Relaxed structures from a DFT study of these cases:
- an O vacancy with added H and F near the interface of amorphous SiO2 on amorphous InGaZnO4 (model 2)
- an O vacancy near the interface of amorphous SiO2 on amorphous InGaZnO4 (model 2)

They can include metastable forms and reference structures, such as a clean host or a free molecule. Learned potentials proposed many of the starting structures, and made any amorphous part.

A periodic cell (FGa20HIn20O149Si35Zn20), relaxed in r2SCAN:
246
Lattice="11 0 0 0 11 0 0 0 26.7144" pbc="T T T"
In 10.995 9.037 0.041
In 8.392 5.764 0.055
O 3.527 9.057 0.146
Zn 9.03 1.154 0.226
O 6.995 1.437 0.16
O 7.232 3.939 0.515
Zn 10.738 3.509 0.574
O 6.714 6.904 0.708
O 6.822 9.48 0.896
Zn 5.923 0.164 1.029
O 9.746 10.546 0.997
Ga 2.546 10.527 1.086
Zn 2.674 7.568 1.23
O 9.739 7.801 1.253
O 3.965 6.223 1.637
Zn 2.389 2.542 1.71
O 4.22 0.079 1.775
O 9.568 2.406 1.784
O 1.427 9.19 1.787
O 1.043 4.081 1.965
O 9.077 5.288 2.027
O 1.624 0.858 2.136
Zn 10.748 6.542 2.265
In 8.513 9.22 2.258
Zn 10.582 0.71 2.438
In 5.721 6.65 2.546
In 7.881 3.409 2.555
O 3.572 3.321 2.94
O 1.523 6.85 2.925
In 2.852 5.23 3.14
O 6.622 1.975 3.362
O 7.479 7.634 3.415
Ga 4.548 10.295 3.448
O 6.74 5.064 3.607
Ga 1.642 8.629 3.605
O 3.548 8.765 3.641
O 8.963 10.777 3.585
In 0.011 3.609 3.697
O 6.355 10.215 3.698
Ga 8.488 5.951 3.756
Zn 4.849 2.411 4.032
O 0.172 1.663 4.232
O 10.111 6.649 4.239
Zn 1.93 0.865 4.256
O 9.116 4.039 4.363
O 4.448 6.275 4.371
Ga 7.372 0.646 4.466
O 3.858 0.657 4.486
O 0.971 10.066 4.601
O 1.551 4.603 5.003
Zn 6.81 8.679 5.019
Zn 10.134 0.16 5.145
Ga 5.734 5.182 5.319
Ga 3.723 7.729 5.407
O 1.805 7.833 5.509
O 4.558 3.676 5.597
O 8.647 1.355 5.673
In 0.303 6.284 5.893
O 4.995 9.038 5.913
Ga 2.751 3.61 6.124
O 6.696 6.786 6.08
O 6.135 1.056 6.198
O 7.955 9.723 6.175
O 2.321 1.804 6.305
In 9.034 3.257 6.418
O 7.052 4.272 6.383
F 10.338 8.347 6.442
Ga 1.121 9.484 6.443
In 4.305 0.104 6.507
O 10.982 10.935 6.935
O 9.597 5.308 6.968
O 4.059 6.661 6.963
Zn 6.113 2.768 7.232
O 2.724 9.9 7.249
Zn 7.781 0.459 7.334
Ga 7.808 5.855 7.263
Zn 5.598 7.792 7.433
Ga 0.847 1.487 7.454
O 10.857 3.042 7.525
Ga 8.812 8.904 7.518
O 1.213 6.256 7.833
O 2.77 4.104 7.897
O 8.001 2.286 8.16
H 0.535 8.844 8.233
Ga 3.026 5.954 8.277
O 8.356 7.376 8.339
Zn 0.056 4.732 8.507
O 4.417 0.626 8.595
O 8.331 10.119 8.848
Zn 3.282 2.482 8.876
O 5.377 3.106 8.975
O 7.173 5.321 8.979
O 5.426 8.751 9.009
O 1.634 1.345 9.116
In 3.542 9.702 9.163
Ga 0.67 7.679 9.31
O 2.554 7.738 9.674
O 4.18 5.787 9.76
O 10.569 6.25 9.776
Ga 8.565 2.577 9.876
Ga 5.668 4.692 9.861
Ga 8.71 6.003 9.861
O 9.945 1.382 10.147
Zn 9.674 10.484 10.22
In 5.307 1.395 10.377
In 6.923 8.909 10.401
Ga 0.653 1.927 10.546
O 9.133 4.22 10.514
O 10.985 9.029 10.696
O 3.664 2.603 10.839
O 1 3.72 10.905
O 3.293 10.501 11.039
O 7.282 2.013 11.135
Ga 3.695 7.057 11.151
O 8.054 7.135 11.167
O 5.897 10.62 11.339
Ga 2.707 3.862 11.675
O 5.989 4.768 11.678
O 8.483 9.759 11.683
O 5.366 7.857 11.816
In 1.477 9.998 11.85
Zn 10.517 4.667 11.88
O 0.841 1.018 12.136
O 3.01 5.634 12.219
In 9.677 8.088 12.337
O 2.775 8.217 12.409
In 7.401 0.342 12.623
Zn 6.998 3.397 12.593
O 10.8 6.377 12.661
In 4.358 9.678 12.74
In 6.767 6.4 12.754
Zn 1.437 7.058 13.25
O 2.614 3.394 13.459
O 0.34 8.991 13.522
O 6.146 1.975 13.571
O 10.346 3.487 13.643
O 8.061 4.73 13.586
O 8.94 0.7 13.879
In 0.937 2.106 13.887
O 8.201 7.56 13.866
O 2.446 10.501 13.859
O 5.654 10.569 14.133
In 3.473 5.095 14.251
O 5.29 6.246 14.371
Si 9.175 4.097 14.609
Si 1.174 9.885 14.621
Si 5.589 1.069 14.797
O 0.161 0.098 15.051
O 2.174 6.53 15.113
Si 9.515 10.986 15.173
O 4.109 1.513 15.27
Si 8.18 8.104 15.39
O 8.998 9.479 15.361
O 8.334 3.022 15.488
O 4.053 8.243 15.634
O 1.608 2.497 15.746
Si 5.321 7.237 15.687
O 9.852 5.049 15.761
O 6.606 8.174 15.785
O 1.512 8.987 15.914
O 6.57 1.182 16.093
Si 3.132 2.438 16.147
Si 2.558 7.778 16.104
O 3.881 3.995 16.153
O 9.156 0.755 16.541
Si 7.98 1.854 16.534
O 8.838 7.239 16.564
O 5.14 6.207 16.927
Si 9.396 5.835 17.105
Si 4.663 4.749 17.426
O 3.156 1.983 17.683
O 2.617 7.466 17.673
O 5.917 3.884 17.88
O 8.245 5.05 17.927
O 7.97 2.407 18.048
O 10.565 6.164 18.174
O 0.738 0.789 18.4
Si 7.4 3.824 18.54
O 3.642 4.866 18.645
Si 2.002 1.783 18.787
Si 2.59 7.915 19.227
O 9.854 9.776 19.249
O 1.377 3.198 19.253
O 3.003 9.456 19.462
Si 10.845 0.052 19.552
Si 10.86 6.556 19.727
O 1.124 7.553 19.777
O 2.873 1.089 19.968
O 7.38 3.861 20.147
O 3.635 7.042 20.08
Si 3.801 5.448 20.159
O 9.92 1.138 20.345
O 9.684 7.43 20.44
O 0.141 5.164 20.528
Si 2.55 10.608 20.521
Si 9.281 8.993 20.598
O 0.953 10.499 20.612
Si 1.258 3.99 20.66
O 5.267 5.233 20.719
O 2.669 4.708 21.032
O 7.688 9.053 20.955
Si 6.5 4.449 21.374
Si 9.383 0.596 21.785
O 0.978 2.854 21.774
O 9.812 9.984 21.829
O 7.759 0.545 21.88
O 3.179 10.487 21.975
O 7.35 5.488 22.236
Si 7.229 10.018 22.21
O 5.876 3.25 22.253
O 5.638 9.878 22.305
O 10.025 1.522 22.938
Si 4.39 10.61 23.013
Si 0.454 2.261 23.172
O 8.826 7.417 23.348
O 4.865 1.105 23.374
O 9.635 5.001 23.377
Si 8.274 5.891 23.497
Si 5.307 2.629 23.61
O 7.834 9.739 23.697
O 1.377 1.208 24.011
O 3.956 3.371 24.173
O 0.481 3.483 24.214
O 0.955 6.013 24.269
Si 8.873 8.68 24.363
O 3.877 9.916 24.367
Si 10.79 4.902 24.477
O 6.461 2.799 24.747
O 3.228 7.348 24.813
O 10.307 9.197 24.819
O 7.559 5.633 24.892
Si 2.064 6.374 25.393
O 5.59 8.347 25.442
Si 4.005 8.667 25.372
Si 1.204 1.26 25.637
Si 3.461 3.518 25.704
O 8.168 8.184 25.766
O 2.753 4.954 25.909
O 10.239 4.911 26.023
O 10.78 1.825 26.17
O 2.376 2.356 26.232
O 1.531 10.803 26.246
Si 6.364 2.886 26.366
Si 6.752 8.26 26.531
O 1.304 7.145 26.595
O 4.756 3.157 26.657

A periodic cell (FGa20HIn20O149Si35Zn20), relaxed in r2SCAN:
246
Lattice="11 0 0 0 11 0 0 0 26.7144" pbc="T T T"
In 8.396 5.745 0.039
In 0.022 9.037 0.031
O 7.006 1.421 0.129
O 3.58 9.053 0.128
Zn 9.043 1.135 0.21
O 7.247 3.922 0.497
Zn 10.728 3.498 0.568
O 6.745 6.905 0.721
O 6.846 9.473 0.902
Zn 5.923 0.143 0.965
O 9.771 10.538 0.992
Ga 2.589 10.528 1.059
Zn 2.732 7.54 1.179
O 9.779 7.804 1.256
O 4.023 6.211 1.636
Zn 2.384 2.575 1.666
O 1.484 9.182 1.74
O 4.255 0.079 1.776
O 9.562 2.384 1.763
O 1.031 4.09 1.952
O 9.088 5.276 2
O 1.642 0.872 2.081
Zn 10.796 6.507 2.21
In 8.552 9.217 2.267
Zn 10.595 0.716 2.43
In 7.895 3.408 2.542
In 5.753 6.697 2.572
O 1.576 6.834 2.861
O 3.548 3.302 2.954
In 2.902 5.236 3.147
O 6.617 1.998 3.371
O 7.524 7.648 3.449
Ga 1.737 8.606 3.533
Ga 4.615 10.301 3.452
O 6.767 5.075 3.601
O 3.65 8.748 3.594
O 8.994 10.792 3.584
In 0.045 3.629 3.716
Ga 8.518 5.946 3.73
O 6.413 10.208 3.753
Zn 4.843 2.422 4.05
Zn 1.974 0.876 4.135
O 0.225 1.675 4.236
O 10.166 6.6 4.176
O 9.129 4.016 4.343
O 4.484 6.271 4.379
O 3.871 0.649 4.483
Ga 7.382 0.68 4.46
O 1.046 10.082 4.469
O 1.578 4.625 5.009
Zn 10.143 0.18 5.144
Zn 6.923 8.708 5.115
Ga 5.773 5.177 5.316
Ga 3.793 7.743 5.401
O 1.889 7.839 5.408
O 4.566 3.701 5.612
O 8.649 1.342 5.681
In 0.334 6.326 5.844
O 5.038 9.065 5.94
O 6.695 6.779 6.094
O 6.145 1.03 6.21
Ga 2.77 3.663 6.165
F 10.533 8.381 6.292
Ga 1.181 9.516 6.262
O 8.127 9.644 6.315
O 2.422 1.843 6.394
In 9.036 3.248 6.41
O 7.074 4.256 6.382
In 4.279 0.123 6.525
O 9.611 5.31 6.928
O 0.063 10.933 6.879
O 4.042 6.702 6.983
Zn 6.14 2.746 7.244
Zn 7.78 0.383 7.347
Ga 7.822 5.853 7.267
O 2.681 9.857 7.255
Ga 0.888 1.49 7.445
O 10.866 3.03 7.491
Zn 5.623 7.795 7.458
Ga 9.04 8.881 7.701
O 1.136 6.424 7.811
O 2.642 4.228 7.924
O 7.993 2.246 8.162
Ga 2.955 6.096 8.302
Zn 0.083 4.752 8.414
O 8.348 7.334 8.367
H 10.684 8.748 8.438
O 4.419 0.569 8.603
Zn 3.237 2.589 8.889
O 5.289 3.117 8.933
O 7.142 5.278 8.968
O 8.273 10.089 8.96
O 1.639 1.385 9.128
O 5.37 8.675 9.071
In 3.521 9.683 9.171
Ga 0.523 7.651 9.38
O 2.436 7.743 9.646
Ga 5.611 4.698 9.844
O 4.139 5.83 9.766
O 10.54 6.128 9.804
Ga 8.535 2.551 9.884
Ga 8.659 5.955 9.887
O 9.932 1.372 10.163
Zn 9.631 10.484 10.313
In 5.255 1.371 10.369
In 6.914 8.909 10.412
Ga 0.638 1.92 10.563
O 9.028 4.184 10.599
O 3.655 2.629 10.848
O 10.97 9.018 10.762
O 0.981 3.703 10.95
O 3.272 10.499 11.045
O 7.228 1.983 11.117
Ga 3.682 7.054 11.175
O 8.04 7.124 11.184
O 5.872 10.607 11.356
Ga 2.683 3.859 11.71
O 5.949 4.769 11.661
O 8.457 9.741 11.762
Zn 10.489 4.672 11.863
O 5.348 7.85 11.855
In 1.468 9.996 11.885
O 0.827 1.013 12.156
O 2.99 5.633 12.242
In 9.645 8.076 12.402
O 2.756 8.213 12.397
Zn 6.985 3.396 12.548
In 7.365 0.344 12.646
O 10.786 6.375 12.662
In 4.351 9.674 12.749
In 6.742 6.384 12.761
Zn 1.418 7.058 13.264
O 2.599 3.393 13.492
O 6.134 1.993 13.579
O 8.022 4.72 13.583
O 0.334 8.967 13.566
O 10.324 3.501 13.652
O 8.928 0.731 13.877
In 0.902 2.121 13.902
O 8.178 7.521 13.905
O 2.438 10.48 13.879
O 5.642 10.584 14.144
In 3.456 5.101 14.273
O 5.275 6.243 14.389
Si 9.146 4.109 14.607
Si 1.162 9.88 14.651
Si 5.574 1.087 14.803
O 0.143 0.097 15.055
O 2.155 6.542 15.125
Si 9.494 -0.001 15.166
O 4.09 1.522 15.267
O 8.96 9.494 15.329
Si 8.16 8.11 15.411
O 8.326 3.035 15.503
O 4.04 8.245 15.645
O 9.815 5.087 15.744
Si 5.306 7.236 15.703
O 1.584 2.49 15.764
O 6.589 8.175 15.813
O 1.505 9.001 15.955
O 6.551 1.201 16.102
Si 2.546 7.783 16.122
Si 3.113 2.44 16.151
O 3.859 3.999 16.166
O 9.134 0.753 16.541
Si 7.967 1.862 16.54
O 8.844 7.283 16.6
O 5.124 6.207 16.943
Si 9.381 5.855 17.105
Si 4.649 4.748 17.438
O 3.155 1.977 17.685
O 2.617 7.454 17.686
O 5.904 3.881 17.885
O 8.221 5.069 17.91
O 7.967 2.417 18.054
O 10.559 6.149 18.175
O 0.739 0.785 18.402
Si 7.393 3.837 18.534
O 3.634 4.865 18.662
Si 2.002 1.779 18.789
Si 2.584 7.911 19.237
O 9.861 9.769 19.248
O 1.379 3.197 19.25
O 2.999 9.453 19.465
Si 10.847 0.047 19.553
Si 10.855 6.549 19.724
O 1.114 7.553 19.778
O 2.874 1.087 19.971
O 7.387 3.885 20.14
O 3.621 7.041 20.1
Si 3.796 5.447 20.174
O 9.919 1.131 20.345
O 9.678 7.42 20.437
O 0.142 5.16 20.528
Si 2.55 10.607 20.524
Si 9.284 8.985 20.595
O 0.953 10.499 20.618
Si 1.258 3.985 20.659
O 5.265 5.242 20.729
O 2.667 4.699 21.046
O 7.692 9.046 20.95
Si 6.508 4.463 21.369
Si 9.386 0.589 21.785
O 0.972 2.843 21.764
O 9.814 9.976 21.828
O 7.763 0.538 21.881
O 3.182 10.483 21.976
O 5.896 3.251 22.237
O 7.359 5.503 22.23
Si 7.236 10.01 22.206
O 5.645 9.87 22.289
O 10.028 1.513 22.94
Si 4.404 10.608 23
Si 0.457 2.254 23.166
O 8.851 7.417 23.348
O 4.883 1.103 23.354
O 9.643 4.998 23.37
Si 8.287 5.896 23.49
Si 5.325 2.627 23.59
O 7.837 9.729 23.695
O 1.39 1.205 23.996
O 3.973 3.369 24.151
O 0.489 3.478 24.205
O 0.974 6.005 24.247
Si 8.891 8.683 24.361
O 3.913 9.914 24.361
Si 10.803 4.899 24.466
O 6.478 2.798 24.727
O 3.259 7.345 24.788
O 10.323 9.213 24.812
O 7.563 5.637 24.881
Si 2.088 6.372 25.363
O 5.629 8.331 25.432
Si 4.045 8.657 25.353
Si 1.221 1.256 25.623
Si 3.48 3.517 25.682
O 8.199 8.182 25.769
O 2.781 4.956 25.888
O 10.255 4.912 26.012
O 10.797 1.813 26.16
O 2.388 2.364 26.212
O 1.569 10.8 26.221
Si 6.378 2.875 26.346
Si 6.782 8.253 26.533
O 4.77 3.146 26.637
O 1.335 7.145 26.565

A periodic cell (FGa20HIn20O149Si35Zn20, charge +2), relaxed in r2SCAN:
246
Lattice="11 0 0 0 11 0 0 0 26.7144" pbc="T T T"
In 8.432 5.789 0.05
O 3.552 9.01 0.14
Zn 9.034 1.153 0.192
O 7.01 1.455 0.183
Zn 10.78 3.501 0.545
O 7.263 3.956 0.531
O 6.74 6.903 0.724
Zn 5.889 0.148 0.929
O 6.796 9.469 0.869
O 9.748 10.527 0.938
Ga 2.566 10.482 1.046
Zn 2.68 7.511 1.183
O 9.763 7.781 1.228
Zn 2.438 2.535 1.66
O 3.973 6.199 1.684
O 4.222 0.057 1.765
O 9.618 2.414 1.817
O 1.443 9.154 1.756
O 1.089 4.068 1.944
O 1.638 0.84 2.101
O 9.11 5.329 2.064
In 8.514 9.19 2.179
Zn 10.626 0.684 2.336
Zn 10.748 6.539 2.277
In 7.915 3.449 2.542
In 5.742 6.651 2.549
O 1.51 6.807 2.926
O 3.498 3.252 3.058
In 2.86 5.205 3.167
O 6.624 2.019 3.336
O 7.478 7.656 3.423
Ga 4.547 10.291 3.441
O 8.99 10.758 3.494
In 0.041 3.566 3.645
O 6.777 5.092 3.635
Ga 1.632 8.58 3.553
O 3.528 8.77 3.696
O 6.349 10.206 3.717
Ga 8.523 6.001 3.787
Zn 1.989 0.859 4.126
Zn 4.869 2.399 4.092
Ga 7.439 0.637 4.263
O 0.262 1.662 4.289
O 9.174 4.063 4.343
O 4.453 6.281 4.428
O 10.081 6.774 4.386
O 3.863 0.628 4.516
O 0.936 10.026 4.521
Zn 10.162 0.158 5.048
Zn 6.8 8.668 5.036
O 1.547 4.627 5.056
Ga 5.786 5.208 5.326
Ga 3.708 7.736 5.422
O 8.637 1.34 5.537
O 1.76 7.793 5.531
O 4.609 3.715 5.639
In 0.289 6.229 6.002
O 4.983 9.042 5.975
Ga 2.801 3.677 6.134
O 6.675 6.792 6.176
O 8.008 9.652 6.173
O 6.098 1.109 6.273
In 9.053 3.222 6.333
Ga 1.171 9.507 6.318
O 2.481 1.86 6.414
O 7.101 4.273 6.381
In 4.334 0.088 6.56
O 0.034 10.971 6.855
O 9.642 5.19 6.976
Zn 7.786 0.519 7.142
O 3.934 6.79 7.078
Zn 6.107 2.821 7.249
O 2.67 9.949 7.249
Ga 7.854 5.816 7.266
Ga 0.929 1.508 7.359
O 10.851 2.943 7.478
Zn 5.459 7.827 7.542
F 0.113 8.477 7.559
Ga 8.194 8.871 7.777
H 9.887 10.576 7.84
O 2.754 4.212 7.905
O 8.038 2.31 8.103
O 0.994 6.168 8.178
O 8.785 7.239 8.202
Ga 2.927 6.048 8.405
O 9.078 10.405 8.443
Zn 10.958 4.53 8.577
O 4.332 0.669 8.66
O 6.533 8.895 8.687
Zn 3.356 2.612 8.823
O 5.409 3.155 9.012
O 7.175 5.454 9.024
O 1.641 1.328 9.11
Ga 0.681 7.788 9.332
In 2.716 10.375 9.255
O 2.546 7.749 9.604
Ga 8.619 2.703 9.783
O 4.212 5.871 9.798
Ga 8.759 6.232 9.838
Ga 5.689 4.756 9.887
O 0.66 9.676 10.036
O 9.488 4.429 10.108
Zn 9.883 10.585 10.221
O 9.958 1.533 10.256
In 5.291 1.408 10.42
O 10.348 7.181 10.396
Ga 0.7 1.989 10.573
In 6.793 8.841 10.713
O 3.617 2.611 10.803
O 1.037 3.794 10.854
O 7.348 2.154 11.074
Ga 3.589 7.112 11.153
O 3.381 10.575 11.186
O 7.872 7.065 11.253
O 6.018 10.677 11.382
O 8.67 9.727 11.506
Ga 2.739 3.901 11.68
O 5.902 4.735 11.728
Zn 10.576 4.656 11.924
O 5.248 7.902 11.861
In 1.491 10.067 11.961
O 0.888 1.083 12.157
O 2.974 5.67 12.248
In 9.62 7.913 12.368
O 2.659 8.229 12.409
In 7.595 0.443 12.483
Zn 6.92 3.383 12.654
In 6.676 6.329 12.851
O 10.741 6.252 12.93
In 4.281 9.658 12.899
Zn 1.43 6.969 13.278
O 2.586 3.395 13.438
O 0.223 9.052 13.417
O 6.167 1.85 13.492
O 8.058 4.728 13.538
O 10.308 3.458 13.61
O 9.018 0.705 13.838
In 0.915 2.115 13.938
O 8.084 7.603 13.862
O 2.383 10.437 13.957
O 5.589 10.493 14.22
In 3.439 5.045 14.312
O 5.229 6.24 14.413
Si 9.159 4.101 14.596
Si 1.064 9.818 14.642
Si 5.579 1.019 14.778
O 0.125 0.059 15.111
O 2.137 6.452 15.147
O 4.107 1.547 15.205
Si 9.478 10.992 15.186
O 8.896 9.511 15.348
O 8.278 3.028 15.433
Si 8.102 8.124 15.405
O 3.957 8.23 15.617
Si 5.243 7.245 15.733
O 1.614 2.508 15.762
O 9.832 5.033 15.752
O 6.537 8.166 15.832
O 1.342 8.832 15.87
O 6.546 1.198 16.07
Si 2.48 7.718 16.13
Si 3.142 2.409 16.163
O 3.872 3.971 16.183
O 9.12 0.794 16.522
Si 7.941 1.888 16.526
O 8.83 7.242 16.513
O 5.052 6.216 16.959
Si 9.383 5.846 17.092
Si 4.625 4.744 17.468
O 3.161 1.907 17.677
O 2.577 7.474 17.698
O 5.901 3.909 17.898
O 8.217 5.084 17.906
O 7.955 2.449 18.029
O 10.555 6.181 18.149
O 0.738 0.751 18.406
Si 7.389 3.86 18.548
O 3.596 4.835 18.675
Si 2.002 1.743 18.796
O 1.383 3.166 19.241
O 9.856 9.749 19.248
Si 2.567 7.898 19.268
O 2.986 9.434 19.508
Si 10.839 0.027 19.565
Si 10.833 6.534 19.721
O 1.104 7.521 19.809
O 2.874 1.068 19.982
O 3.622 7.016 20.093
O 7.388 3.895 20.15
Si 3.763 5.421 20.192
O 9.902 1.113 20.344
O 9.65 7.399 20.427
O 0.095 5.121 20.487
Si 1.225 3.961 20.645
Si 9.26 8.966 20.59
O 0.94 10.495 20.643
Si 2.537 10.598 20.557
O 5.227 5.182 20.744
O 7.666 9.034 20.939
O 2.616 4.696 21.053
Si 6.49 4.439 21.386
Si 9.364 0.568 21.784
O 0.938 2.828 21.76
O 9.788 9.953 21.826
O 7.742 0.525 21.876
O 3.157 10.504 22.017
Si 7.207 9.999 22.192
O 5.914 3.21 22.256
O 7.309 5.492 22.26
O 5.616 9.862 22.289
O 10.012 1.478 22.948
Si 4.393 10.604 23.024
Si 0.435 2.232 23.162
O 8.829 7.397 23.348
O 4.898 1.083 23.419
O 9.606 4.972 23.379
Si 8.256 5.881 23.503
Si 5.339 2.611 23.616
O 7.803 9.713 23.687
O 1.381 1.198 24.003
O 0.456 3.45 24.215
O 3.986 3.362 24.172
O 0.944 5.982 24.244
Si 8.866 8.674 24.34
O 3.896 9.907 24.388
Si 10.775 4.876 24.46
O 6.484 2.81 24.765
O 3.216 7.331 24.783
O 10.303 9.201 24.785
O 7.559 5.639 24.914
Si 4.012 8.631 25.349
Si 2.056 6.35 25.355
O 5.59 8.279 25.421
Si 1.225 1.246 25.623
Si 3.483 3.516 25.693
O 8.181 8.188 25.767
O 2.755 4.942 25.899
O 10.249 4.901 26.022
O 10.811 1.804 26.197
O 2.406 2.339 26.232
O 1.55 10.781 26.226
Si 6.383 2.909 26.377
Si 6.75 8.236 26.506
O 1.303 7.124 26.566
O 4.771 3.177 26.676
In 0.009 9.013 26.697

A periodic cell (FGa20HIn20O149Si35Zn20, charge +2), relaxed in r2SCAN:
246
Lattice="11 0 0 0 11 0 0 0 26.7144" pbc="T T T"
In 8.41 5.765 0.038
In 0.007 9.034 0.025
Zn 9.054 1.17 0.223
O 7.011 1.45 0.208
O 3.541 9.051 0.166
O 7.272 3.94 0.536
Zn 10.786 3.531 0.561
O 6.724 6.881 0.709
Zn 5.894 0.133 0.934
O 6.796 9.454 0.887
O 9.771 10.553 0.97
Ga 2.562 10.517 1.109
Zn 2.674 7.559 1.217
O 9.771 7.827 1.287
Zn 2.432 2.538 1.67
O 3.962 6.235 1.684
O 4.245 0.051 1.807
O 9.644 2.442 1.84
O 1.449 9.187 1.832
O 1.088 4.075 1.978
O 9.113 5.327 2.059
O 1.656 0.859 2.19
In 8.499 9.232 2.207
Zn 10.745 6.54 2.287
Zn 10.606 0.695 2.417
In 5.748 6.636 2.542
In 7.926 3.435 2.557
O 3.509 3.275 3.042
O 1.501 6.829 2.956
In 2.839 5.218 3.146
O 6.662 2.045 3.444
O 7.485 7.639 3.405
Ga 4.579 10.274 3.471
O 8.907 10.855 3.459
O 6.793 5.074 3.612
Ga 1.606 8.586 3.617
In 0.042 3.482 3.66
Ga 8.529 6 3.777
O 3.494 8.804 3.794
O 6.374 10.201 3.78
Zn 4.863 2.396 4.038
Zn 1.979 0.911 4.254
O 0.173 1.565 4.33
O 9.2 4.051 4.379
O 4.468 6.255 4.399
O 10.087 6.753 4.393
O 3.896 0.623 4.536
Ga 7.398 0.67 4.454
O 0.852 9.995 4.675
O 1.553 4.609 5.032
Zn 6.932 8.661 5.052
Zn 10.038 10.889 5.068
Ga 5.794 5.161 5.289
Ga 3.772 7.71 5.433
O 4.635 3.665 5.635
O 1.781 7.745 5.578
O 8.743 1.227 5.723
O 8.534 9.443 5.904
In 0.295 6.168 5.982
O 5.118 8.992 5.967
Ga 2.823 3.674 6.104
O 6.689 6.731 6.13
O 6.255 0.995 6.233
O 2.414 1.855 6.255
O 7.116 4.23 6.343
In 9.078 3.218 6.355
Ga 1.293 9.42 6.386
In 4.43 0.036 6.524
O 3.968 6.703 7.027
O 9.612 5.295 7.081
Zn 6.127 2.774 7.206
O 0.215 10.92 7.19
Ga 7.793 5.767 7.298
O 2.803 9.844 7.265
Zn 7.87 0.546 7.396
Ga 1.016 1.641 7.42
O 10.894 3.048 7.427
F 10.828 8.433 7.421
Zn 5.594 7.707 7.491
Ga 8.842 8.857 7.549
O 2.735 4.179 7.871
O 8.04 2.387 8.132
H 0.17 10.613 8.122
O 1.029 6.226 8.167
O 8.285 7.358 8.343
Ga 2.954 6.007 8.364
O 4.491 0.607 8.582
Zn 10.969 4.578 8.647
O 8.373 10.198 8.708
Zn 3.362 2.611 8.888
O 5.374 3.125 8.938
O 7.196 5.265 9.041
O 5.461 8.712 9.044
O 1.729 1.486 9.099
In 3.619 9.727 9.203
Ga 0.706 7.779 9.391
O 2.586 7.77 9.593
Ga 8.616 2.719 9.828
O 4.159 5.787 9.806
Ga 5.652 4.684 9.9
Ga 8.698 6.169 9.853
O 0.439 9.624 9.892
O 9.981 1.498 10.077
Zn 9.687 10.577 10.144
O 9.506 4.403 10.154
O 10.307 7.094 10.299
In 5.336 1.406 10.385
Ga 0.692 2.011 10.512
In 6.875 8.875 10.5
O 3.739 2.672 10.844
O 1.053 3.823 10.837
O 7.359 2.142 11.092
O 3.428 10.563 11.069
Ga 3.695 7.071 11.178
O 7.856 7.08 11.219
O 6.015 10.659 11.313
O 8.622 9.705 11.552
Ga 2.748 3.901 11.68
O 5.923 4.742 11.722
In 1.504 10.112 11.687
O 5.295 7.901 11.894
Zn 10.595 4.658 11.953
O 0.874 1.098 12.079
O 3.004 5.666 12.265
In 9.617 7.927 12.325
O 2.662 8.246 12.295
In 7.49 0.359 12.559
Zn 6.947 3.392 12.657
In 6.679 6.367 12.83
In 4.294 9.67 12.83
O 10.775 6.296 12.879
Zn 1.477 6.987 13.208
O 0.248 9.122 13.218
O 2.587 3.382 13.431
O 6.14 1.9 13.508
O 8.095 4.736 13.516
O 10.344 3.463 13.615
O 8.975 0.719 13.822
O 2.409 10.493 13.779
In 0.939 2.079 13.9
O 8.128 7.574 13.859
O 5.652 10.524 14.137
In 3.456 5.024 14.311
O 5.258 6.202 14.416
Si 1.095 9.85 14.444
Si 9.18 4.107 14.587
Si 5.596 1.029 14.778
O 0.148 0.068 14.984
O 2.159 6.457 15.094
Si 9.502 10.993 15.139
O 4.12 1.492 15.25
O 8.934 9.505 15.315
O 8.299 3.036 15.426
Si 8.132 8.117 15.39
O 3.987 8.237 15.559
O 1.624 2.466 15.741
O 9.844 5.047 15.745
Si 5.261 7.236 15.708
O 1.374 8.856 15.672
O 6.56 8.155 15.806
Si 2.49 7.753 16.038
O 6.59 1.175 16.055
Si 3.142 2.385 16.168
O 3.877 3.95 16.17
O 9.178 0.797 16.486
Si 7.983 1.878 16.506
O 8.843 7.254 16.527
O 5.028 6.225 16.948
Si 9.396 5.851 17.091
Si 4.637 4.737 17.443
O 2.528 7.559 17.619
O 3.155 1.925 17.695
O 5.926 3.908 17.848
O 8.238 5.077 17.907
O 7.979 2.436 18.012
O 10.562 6.184 18.155
O 0.735 0.779 18.425
Si 7.401 3.847 18.525
O 3.622 4.809 18.663
Si 2.003 1.765 18.816
Si 2.567 7.928 19.201
O 1.387 3.189 19.264
O 9.848 9.778 19.266
O 2.983 9.461 19.473
Si 10.841 0.049 19.581
Si 10.846 6.552 19.721
O 1.125 7.529 19.785
O 2.871 1.085 20.005
O 3.65 7.039 19.985
O 7.36 3.878 20.129
Si 3.781 5.45 20.157
O 9.916 1.135 20.375
O 9.673 7.426 20.438
O 0.102 5.146 20.506
Si 2.542 10.601 20.55
Si 9.273 8.988 20.611
O 0.944 10.497 20.646
Si 1.241 3.997 20.661
O 5.237 5.228 20.744
O 2.63 4.753 21.04
O 7.68 9.051 20.973
Si 6.491 4.456 21.37
Si 9.385 0.586 21.814
O 0.974 2.869 21.791
O 7.763 0.542 21.924
O 9.804 9.971 21.851
O 3.171 10.471 22.005
O 7.351 5.494 22.227
Si 7.226 10.013 22.229
O 5.903 3.251 22.269
O 5.636 9.88 22.332
O 10.043 1.502 22.97
Si 4.389 10.617 23.028
Si 0.464 2.259 23.184
O 4.859 1.115 23.39
O 9.628 4.973 23.386
O 8.846 7.396 23.364
Si 8.272 5.876 23.492
Si 5.324 2.631 23.617
O 7.823 9.714 23.721
O 1.4 1.216 24.034
O 3.983 3.389 24.195
O 0.487 3.474 24.244
O 0.949 6.012 24.276
Si 8.88 8.666 24.364
O 3.889 9.94 24.405
Si 10.79 4.894 24.475
O 6.471 2.785 24.773
O 3.212 7.362 24.821
O 10.312 9.195 24.821
O 7.554 5.619 24.892
Si 2.057 6.377 25.393
O 5.584 8.315 25.44
Si 4.005 8.669 25.375
Si 1.228 1.268 25.652
Si 3.486 3.54 25.717
O 8.185 8.163 25.784
O 2.756 4.965 25.931
O 10.251 4.921 26.034
O 10.813 1.834 26.212
O 2.409 2.362 26.263
O 1.548 10.813 26.283
Si 6.382 2.897 26.385
Si 6.751 8.229 26.515
O 1.3 7.147 26.607
O 4.776 3.189 26.694
